Relaxed surfaces of BiSm3O6 (Ia-3)

Miller indices refer to the conventional cell with roughly a = 11.0 Å. A slab's termination, or an adsorbate's site, needn't be the most stable one. Unless it was free, the lattice is the bulk crystal's, which may come from another functional.

A (111) slab (16 Bi, 96 O and 48 Sm atoms), relaxed in r2SCAN:
160
Lattice="15.521 0 0 7.7605 13.4416 0 0 0 27.1355" pbc="T T F"
O 15.475 2.017 7.901
O 21.558 12.394 7.901
O 9.53 12.473 7.901
O 3.966 2.029 8.018
O 11.781 2.42 8.018
O 7.535 8.992 8.018
O 7.596 2.28 8.447
O 9.748 5.438 8.447
O 5.937 5.723 8.447
O 13.246 5.375 8.522
O 19.764 8.784 8.522
O 13.553 12.724 8.522
Sm 11.965 0.214 8.656
Sm 1.963 2.972 8.656
Sm 9.768 3.117 8.698
Sm 5.576 3.423 8.698
Sm 7.937 6.901 8.698
Sm 9.353 10.256 8.656
Bi 0 0 8.792
Bi 7.792 0.076 8.792
Bi 3.93 6.656 8.792
Bi 11.559 6.71 8.792
Sm 13.767 3.188 8.914
Sm 21.397 10.328 8.914
Sm 11.399 13.367 8.914
Sm 15.145 6.56 9.217
Sm 17.789 9.836 9.217
Sm 13.629 10.488 9.217
O 17.138 7.652 9.413
O 13.579 8.216 9.413
O 15.846 11.016 9.413
O 9.974 0.887 9.634
O 3.542 4.361 9.634
O 15.83 4.4 9.573
O 9.766 8.194 9.634
O 11.416 10.974 9.573
O 19.316 11.51 9.573
O 13.414 1.1 9.99
O 2.006 1.274 9.99
O 7.861 11.067 9.99
O 5.921 3.249 10.901
O 9.747 3.503 10.901
O 7.614 6.689 10.901
O 7.491 0.101 10.952
O 11.688 6.437 10.952
O 4.103 6.903 10.952
O 13.522 3.694 11.34
O 21.081 9.863 11.34
O 11.96 13.326 11.34
O 15.226 6.754 11.456
O 17.579 9.809 11.456
O 13.757 10.319 11.456
Sm 9.51 1.314 11.799
Sm 4.144 4.548 11.799
Sm 17.438 7.478 11.801
Sm 9.628 7.579 11.799
Sm 13.278 8.042 11.801
Sm 15.847 11.363 11.801
Bi 15.548 4.358 11.925
Bi 11.521 11.239 11.925
Bi 19.493 11.286 11.925
Bi 7.76 4.481 11.954
Sm 5.833 1.333 12.144
Sm 11.45 4.385 12.144
Sm 5.999 7.724 12.144
Sm 2.205 0.974 12.193
Sm 13.575 1.423 12.193
Sm 7.502 11.045 12.193
O 15.752 2.137 12.528
O 9.496 12.173 12.528
O 21.315 12.573 12.528
O 11.453 2.062 12.829
O 3.82 2.493 12.829
O 17.807 5.428 12.8
O 11.319 8.748 12.8
O 8.009 8.887 12.829
O 17.438 12.707 12.8
O 7.832 2.414 13.046
O 5.935 5.452 13.046
O 9.514 5.576 13.046
O 13.767 7.866 14.09
O 17.347 7.99 14.09
O 15.449 11.028 14.09
O 5.844 0.735 14.335
O 15.272 4.554 14.307
O 11.963 4.694 14.335
O 5.475 8.013 14.335
O 19.462 10.949 14.307
O 11.829 11.38 14.307
O 1.967 0.869 14.608
O 13.785 1.269 14.608
O 7.53 11.304 14.608
Sm 15.78 2.397 14.942
Sm 9.707 12.019 14.942
Sm 21.076 12.467 14.942
Sm 17.283 5.718 14.992
Sm 11.831 9.057 14.992
Sm 17.449 12.109 14.992
Bi 3.788 2.155 15.211
Bi 11.76 2.203 15.211
Bi 15.521 8.961 15.181
Bi 7.733 9.083 15.211
Sm 7.435 2.078 15.335
Sm 10.004 5.399 15.335
Sm 13.654 5.863 15.337
Sm 5.843 5.964 15.335
Sm 19.138 8.893 15.337
Sm 13.771 12.127 15.337
O 9.524 3.122 15.679
O 5.702 3.632 15.679
O 8.055 6.687 15.679
O 11.322 0.116 15.796
O 2.2 3.579 15.796
O 9.76 9.747 15.796
O 19.179 6.538 16.184
O 15.667 6.752 16.234
O 11.594 7.005 16.184
O 13.535 9.939 16.234
O 17.361 10.192 16.234
O 15.79 13.34 16.184
O 15.42 2.374 17.145
O 21.276 12.167 17.145
O 9.867 12.342 17.145
O 13.516 5.248 17.502
O 19.739 9.081 17.502
O 13.308 12.554 17.502
O 3.965 1.932 17.562
O 11.865 2.468 17.562
O 7.451 9.042 17.562
O 7.435 2.426 17.723
O 9.703 5.226 17.723
O 6.144 5.79 17.723
Sm 9.652 2.954 17.918
Sm 5.493 3.606 17.918
Sm 8.137 6.882 17.918
Sm 11.883 0.075 18.222
Sm 1.884 3.113 18.222
Sm 9.515 10.253 18.222
Bi 0 0 18.343
Bi 11.722 6.731 18.343
Bi 19.351 6.786 18.343
Bi 15.489 13.366 18.343
Sm 15.344 6.541 18.437
Sm 17.705 10.018 18.437
Sm 13.513 10.324 18.437
Sm 13.928 3.186 18.48
Sm 21.319 10.469 18.48
Sm 11.316 13.228 18.48
O 9.729 0.718 18.613
O 3.518 4.657 18.613
O 10.035 8.066 18.613
O 17.344 7.718 18.688
O 13.533 8.003 18.688
O 15.685 11.161 18.688
O 15.747 4.449 19.117
O 11.501 11.021 19.117
O 19.315 11.412 19.117
O 1.724 1.048 19.234
O 13.752 0.969 19.234
O 7.806 11.425 19.234

A (332) slab (20 Bi, 120 O and 60 Sm atoms), relaxed in r2SCAN with the first 77 atoms held:
200
Lattice="15.521 0 0 0 18.2 0 0 0 28.0767" pbc="T T F"
Sm 2.185 4.032 11.774
O 9.556 8.765 11.837
O 9.748 17.599 11.819
O 5.996 17.98 11.751
Sm 8.005 0.932 11.917
O 0.223 5.265 11.925
O 5.868 8.6 11.866
O 15.424 14.317 11.868
Bi 3.88 0.827 12.138
Bi 11.641 0.827 12.138
O 3.784 5.687 12.09
O 11.864 14.713 12.09
O 11.418 5.142 12.186
O 3.977 14.167 12.186
Sm 15.276 0.723 12.359
O 7.857 5.537 12.408
O 13.725 11.089 12.439
O 1.893 11.254 12.41
O 7.537 14.59 12.351
O 1.765 1.874 12.525
O 13.533 2.255 12.457
Sm 5.576 15.822 12.502
O 9.845 2.338 12.603
Sm 1.94 15.405 12.575
Sm 9.701 15.405 12.575
O 5.645 11.444 12.746
Sm 13.825 15.614 12.944
Sm 11.885 12.513 13.087
O 3.56 16.929 13.241
O 15.201 7.93 13.289
Bi 0 12.409 13.308
Bi 7.76 12.409 13.308
O 0.32 16.888 13.327
O 11.961 7.889 13.375
Sm 3.636 12.305 13.529
Sm 1.696 9.204 13.672
O 9.876 13.374 13.87
O 5.676 4.281 14.013
Sm 5.82 9.413 14.04
Sm 13.581 9.413 14.04
O 13.756 4.744 14.091
Sm 9.945 8.996 14.114
O 7.664 1.081 14.208
O 1.988 4.363 14.158
O 13.628 13.564 14.206
O 1.796 13.729 14.177
Sm 0.245 5.895 14.257
O 7.984 10.228 14.265
O 4.103 1.477 14.429
O 11.544 10.651 14.43
O 11.737 0.931 14.526
Bi 3.88 5.791 14.478
Bi 11.641 5.791 14.478
O 3.657 10.105 14.526
O 15.298 1.354 14.69
Sm 7.516 5.687 14.699
O 0.097 10.501 14.747
O 9.653 16.218 14.75
Sm 13.336 2.586 14.842
O 5.773 7.219 14.797
O 5.965 16.053 14.779
Sm 1.94 2.169 14.915
Sm 9.701 2.169 14.915
O 9.525 6.838 14.864
O 2.084 7.301 14.943
O 13.405 16.408 15.086
Sm 6.065 2.378 15.284
Sm 4.125 17.477 15.427
O 11.321 3.693 15.581
O 7.441 12.893 15.628
Bi 0 17.373 15.648
Bi 7.76 17.373 15.648
O 8.08 3.652 15.667
O 4.2 12.853 15.715
Sm 11.396 17.268 15.869
Sm 9.456 14.168 16.012
O 2.116 0.137 16.209
O 13.562 1.082 7.838
O 1.873 1.155 7.818
O 5.687 1.59 8.414
Bi 0.075 2.377 8.578
Sm 12.04 2.466 8.628
Bi 7.811 2.422 8.746
O 15.304 16.139 8.708
Sm 3.555 2.212 8.903
Sm 1.559 17.484 9.044
O 11.911 16.067 9.076
O 9.879 3.052 9.298
Sm 13.585 17.567 9.274
O 8.073 0.357 9.459
Sm 5.814 17.782 9.496
O 1.697 3.423 9.617
O 7.762 9.422 9.583
O 13.698 13.067 9.618
Sm 10.023 17.208 9.584
O 13.635 3.441 9.651
O 2.051 12.715 9.686
O 5.535 12.683 9.743
Sm 0.221 14.17 9.678
O 11.572 0.648 9.817
O 4.057 9.675 9.805
O 3.635 0.126 9.858
O 11.721 9.354 9.922
Bi 3.841 13.986 9.87
Bi 11.719 13.996 9.868
O 0.073 0.69 10.006
O 5.901 6.147 10.125
O 9.648 6.308 10.132
O 5.863 15.6 10.107
O 15.356 9.68 10.163
Sm 7.445 13.939 10.189
O 9.381 15.141 10.201
Sm 9.69 10.343 10.336
Sm 2 10.43 10.329
Sm 13.374 10.791 10.251
O 2.038 15.63 10.346
Sm 6.035 10.576 10.53
Bi 7.793 7.396 10.736
O 7.412 2.899 10.774
O 13.523 6.718 10.82
Sm 4.231 7.611 10.795
Bi 15.484 7.447 11.049
O 8.12 11.956 11.038
O 11.307 11.982 10.976
O 4.21 2.868 11.063
Sm 11.408 7.396 11.121
Sm 9.519 4.332 11.245
O 2.217 8.454 11.616
Sm 5.804 4.512 11.65
Sm 13.601 4.501 11.664
O 13.477 17.501 11.665
Sm 5.838 14.325 16.336
O 13.383 9.247 16.386
O 6.031 9.666 16.427
Sm 2.257 13.86 16.449
Sm 13.59 14.387 16.397
O 5.863 0.307 16.511
O 9.549 0.48 16.487
O 15.39 6.108 16.471
O 9.723 9.261 16.57
Sm 8.012 10.837 16.602
O 0.271 15.141 16.599
O 4.026 5.823 16.84
O 11.87 6.454 16.771
Bi 11.632 10.675 16.876
O 2.017 2.893 17.049
O 7.511 6.376 17.017
Sm 5.538 7.493 17.032
Bi 3.98 10.587 16.961
O 3.826 15.629 16.984
O 13.64 2.714 17.076
Sm 9.708 7.023 17.122
Sm 15.261 10.553 17.116
O 13.453 12.2 17.146
O 11.413 15.128 17.063
O 7.879 15.459 17.053
O 1.781 11.739 17.233
O 9.795 12.298 17.246
Sm 1.902 7.115 17.303
O 5.61 3.105 17.352
Sm 13.917 7.23 17.604
O 3.604 8.608 17.653
Sm 11.903 4.176 17.839
Bi 7.808 4.05 17.934
O 0.252 8.563 17.905
O 15.197 17.802 17.948
O 11.972 17.867 17.947
Bi 0.011 4.131 18.122
O 9.765 4.92 18.147
Sm 3.555 3.934 18.152
Sm 1.76 0.952 18.419
Sm 5.792 1.087 18.623
Sm 13.591 1.217 18.629
O 5.819 14.084 18.558
Sm 9.969 0.757 18.69
O 7.971 1.944 18.723
O 1.809 5.318 18.746
Sm 0.331 15.781 18.747
O 13.708 5.278 18.777
O 7.664 11.075 18.844
O 1.962 14.156 18.845
O 13.871 14.665 18.776
O 3.765 1.848 19.136
O 11.575 2.249 19.078
O 11.617 10.919 19.17
Bi 3.936 15.764 19.158
Bi 11.615 15.762 19.169
O 0.05 2.205 19.301
O 4.083 11.441 19.265
Sm 7.602 15.571 19.28
O 5.782 17.033 19.28
O 2.253 17.059 19.256
O 15.28 11.488 19.355
Sm 1.91 12.05 19.407
Sm 13.266 12.488 19.363
O 9.586 16.744 19.361
Sm 9.689 12.184 19.463
Sm 6.16 12.303 19.749
O 11.253 13.742 19.799
O 7.985 13.592 20.294

A (110) slab (8 Bi, 48 O and 24 Sm atoms), relaxed in r2SCAN with the first 34 atoms held:
80
Lattice="9.5046 0 0 -3.1682 8.961 0 0 0 29.6053" pbc="T T F"
O 7.122 6.407 11.833
Bi 1.584 2.24 11.93
Bi 4.752 6.721 11.93
O 2.383 7.034 12.027
O 8.719 2 12.153
Sm -1.384 4.339 12.175
O -0.863 8.943 12.25
Sm 1.784 5.459 13.626
O 5.473 0.852 13.695
O 5.473 8.127 13.726
O 4.189 5.37 13.823
Sm 4.553 3.078 13.87
O 6.835 3.5 13.918
Sm -1.784 7.559 13.87
O 2.147 3.204 14.046
O -0.499 5.629 14.015
Sm 7.721 1.261 14.115
O -0.785 8.888 15.49
O 2.147 6.647 15.587
Sm 4.553 6.862 15.566
O -0.499 2.351 15.714
Bi 4.752 0 15.81
Bi -1.584 4.481 15.81
O 6.835 6.61 15.907
O 4.189 2.314 16.034
O 7.122 0.073 16.13
Sm 1.784 2.099 16.055
Sm -1.384 7.7 17.506
O 6.835 3.332 17.606
O 4.189 5.757 17.575
O -0.499 5.462 17.703
Sm 8.12 1.402 17.75
O 2.147 3.591 17.798
Sm 1.784 5.883 17.75
O 5.589 4.376 7.804
O 8.56 1.987 7.887
Sm 1.257 2.391 8
Bi 7.75 4.413 8.066
O 2.851 7.162 8.239
Bi 1.554 8.91 8.177
O 3.455 1.917 8.375
Sm 4.97 6.471 8.408
O -2.178 6.526 8.532
O 0.852 4.38 8.591
Sm 4.845 3.157 9.607
O 0.511 7.904 9.747
O 5.768 0.902 9.795
O 0.957 1.253 9.886
Sm 8.099 1.342 9.939
Sm 1.792 5.877 9.922
O 7.247 3.635 10.041
O 4.039 5.28 10.101
O 5.341 8.032 10.09
Sm -1.805 7.943 10.228
Sm 4.532 0.152 11.716
O 4.011 2.461 11.707
O 0.862 4.512 11.651
O 0.893 0.882 17.983
Sm 4.501 3.507 17.977
O 0.861 8.137 17.956
Sm 7.721 4.571 19.436
O -2.428 6.91 19.417
O 4.06 8.909 19.408
O 3.893 1.944 19.671
Bi 1.454 2.247 19.816
O -0.864 2.491 19.793
Bi 4.76 6.69 19.781
O 2.311 6.443 19.931
O 5.482 4.409 20.056
Sm 1.722 8.809 20.071
O 0.953 0.706 21.209
Sm 8.075 0.815 21.305
O -0.828 5.308 21.366
Sm 4.536 3.03 21.49
Sm -1.791 7.494 21.49
O 5.914 1.273 21.705
Sm 1.273 5.684 21.723
O 0.471 7.843 21.651
O 2.478 3.779 21.799
O 5.378 7.578 21.775
